Relaxed structures from a DFT study of these cases:
- solid Ga(hfac)3; molecular crystal, 4 formula units per primitive cell, hypothetical packing copied from the Cr analogue
- gaseous Ga(hfac)3; 4 formula units per primitive cell, hypothetical packing copied from the Cr analogue

They can include metastable forms, forms that only their symmetry keeps from distorting, and reference structures, such as a clean host or a free molecule. Many lattices were held, and may come from another functional.

The crystal (GaC15H3O6F18), relaxed in rev-vdW-DF2 with the lattice free:
{"group": "P2_1/c", "cell": {"a": 8.768, "b": 12.9, "c": 20.707, "beta": 112.98}, "sites": [["C", "4e", 0.03, 0.203, 0.2506], ["C", "4e", 0.0488, 0.6296, 0.3013], ["C", "4e", 0.1817, 0.7417, 0.0981], ["C", "4e", 0.2022, 0.2056, 0.2851], ["C", "4e", 0.2122, 0.6427, 0.6182], ["C", "4e", 0.2371, 0.6388, 0.3433], ["C", "4e", 0.2441, 0.0667, 0.6475], ["C", "4e", 0.2461, 0.5748, 0.573], ["C", "4e", 0.2677, 0.5735, 0.9229], ["C", "4e", 0.2775, 0.0305, 0.0886], ["C", "4e", 0.2823, 0.2124, 0.8422], ["C", "4e", 0.29, 0.1021, 0.0313], ["C", "4e", 0.3324, 0.5582, 0.8645], ["C", "4e", 0.431, 0.0461, 0.6693], ["C", "4e", 0.4975, 0.0606, 0.6185], ["F", "4e", 0.0504, 0.7045, 0.1101], ["F", "4e", 0.1331, 0.1326, 0.9887], ["F", "4e", 0.1364, 0.6388, 0.9018], ["F", "4e", 0.1537, 0.7243, 0.03], ["F", "4e", 0.1564, 0.0424, 0.5791], ["F", "4e", 0.1707, 0.1453, 0.8487], ["F", "4e", 0.1806, 0.013, 0.6873], ["F", "4e", 0.216, 0.0198, 0.4383], ["F", "4e", 0.2215, 0.1701, 0.6559], ["F", "4e", 0.2678, 0.6544, 0.4125], ["F", "4e", 0.3047, 0.7193, 0.3213], ["F", "4e", 0.3173, 0.5513, 0.3385], ["F", "4e", 0.3177, 0.6855, 0.1384], ["F", "4e", 0.3571, 0.0535, 0.9906], ["F", "4e", 0.3613, 0.2399, 0.4054], ["F", "4e", 0.3788, 0.1885, 0.0583], ["F", "4e", 0.3849, 0.6113, 0.9831], ["F", "4e", 0.3975, 0.1572, 0.8279], ["Ga", "4e", 0.2537, 0.0146, 0.2235], ["H", "4e", 0.0438, 0.7387, 0.7368], ["H", "4e", 0.2448, 0.6041, 0.5235], ["H", "4e", 0.4143, 0.0779, 0.5649], ["O", "4e", 0.0162, 0.0536, 0.1791], ["O", "4e", 0.2045, 0.6221, 0.6772], ["O", "4e", 0.2158, 0.5431, 0.8044], ["O", "4e", 0.2888, 0.0782, 0.1442], ["O", "4e", 0.3087, 0.1469, 0.2756], ["O", "4e", 0.4924, 0.5219, 0.7665]]}

A free molecule (15 C, 18 F, 1 Ga, 3 H and 6 O atoms), relaxed in rev-vdW-DF2:
43
pbc="F F F"
H 2.649 0.879 -3.627
H -3.034 -3.014 0.196
H 0.114 2.096 3.723
F 2.326 -2.736 -3.155
F 3.753 -1.197 -3.81
F 3.924 -2.07 -1.801
F -0.069 3.458 -3.249
F 1.923 3.078 -4.092
F 1.729 3.964 -2.089
F -2.424 -3.945 2.281
F -1.381 -2.379 3.416
F -0.229 -3.95 2.395
F -2.645 -2.173 -3.299
F -4.202 -2.582 -1.802
F -3.828 -0.521 -2.461
F 3.294 0.332 3.186
F 3.461 2.303 2.225
F 2.426 2.101 4.154
F -2.188 2.569 3.91
F -3.163 0.832 2.979
F -3.105 2.762 1.925
O 1.45 -1.01 -1.147
O 0.363 1.601 -1.301
O -0.183 -1.507 1.068
O -1.313 -0.613 -1.363
O 1.534 0.663 1.061
O -1.271 1.008 0.885
C 2.023 0.669 -2.765
C -2.216 -2.31 0.076
C 0.12 1.639 2.738
C 2.095 -0.591 -2.164
C 1.175 1.668 -2.282
C -1.221 -2.249 1.055
C -2.169 -1.512 -1.071
C 1.337 1.238 2.182
C -1.088 1.494 2.05
C 3.043 -1.657 -2.746
C 1.189 3.058 -2.948
C -1.321 -3.152 2.298
C -3.234 -1.702 -2.168
C 2.644 1.499 2.956
C -2.399 1.933 2.729
Ga 0.109 0.027 -0.149

A free molecule (15 C, 18 F, 1 Ga, 3 H and 6 O atoms), relaxed in rev-vdW-DF2:
43
pbc="F F F"
H -3.457 2.788 0.948
H 3.419 -0.212 2.514
H 0.391 -2.675 -3.423
F -4.073 1.916 3.042
F -3.747 -0.255 2.986
F -2.274 1.053 3.962
F -2.778 2.855 -2.685
F -1.375 4.219 -1.681
F -3.461 4.094 -1.004
F 2.737 -3.404 0.88
F 1.527 -3.381 2.717
F 3.561 -2.551 2.731
F 1.932 3.142 2.808
F 3.857 2.083 2.803
F 3.168 3.116 0.991
F -2.223 -3.922 -1.26
F -3.224 -2.432 -2.53
F -1.7 -3.761 -3.388
F 2.525 -1.965 -4.134
F 3.572 -1.253 -2.338
F 2.713 0.19 -3.757
O -1.46 0.159 1.456
O -1.042 1.529 -0.986
O 0.76 -1.435 0.904
O 0.988 1.387 0.873
O -1.319 -1.276 -0.917
O 1.187 -0.089 -1.464
C -2.663 2.092 0.694
C 2.508 -0.144 1.927
C 0.229 -1.962 -2.619
C -2.348 1.065 1.587
C -1.997 2.238 -0.526
C 1.842 -1.319 1.569
C 2.02 1.116 1.571
C -0.969 -2.008 -1.9
C 1.213 -1.009 -2.347
C -3.128 0.949 2.91
C -2.415 3.37 -1.483
C 2.43 -2.679 1.989
C 2.762 2.377 2.053
C -2.04 -3.048 -2.283
C 2.518 -1.013 -3.165
Ga -0.166 0.052 -0.025
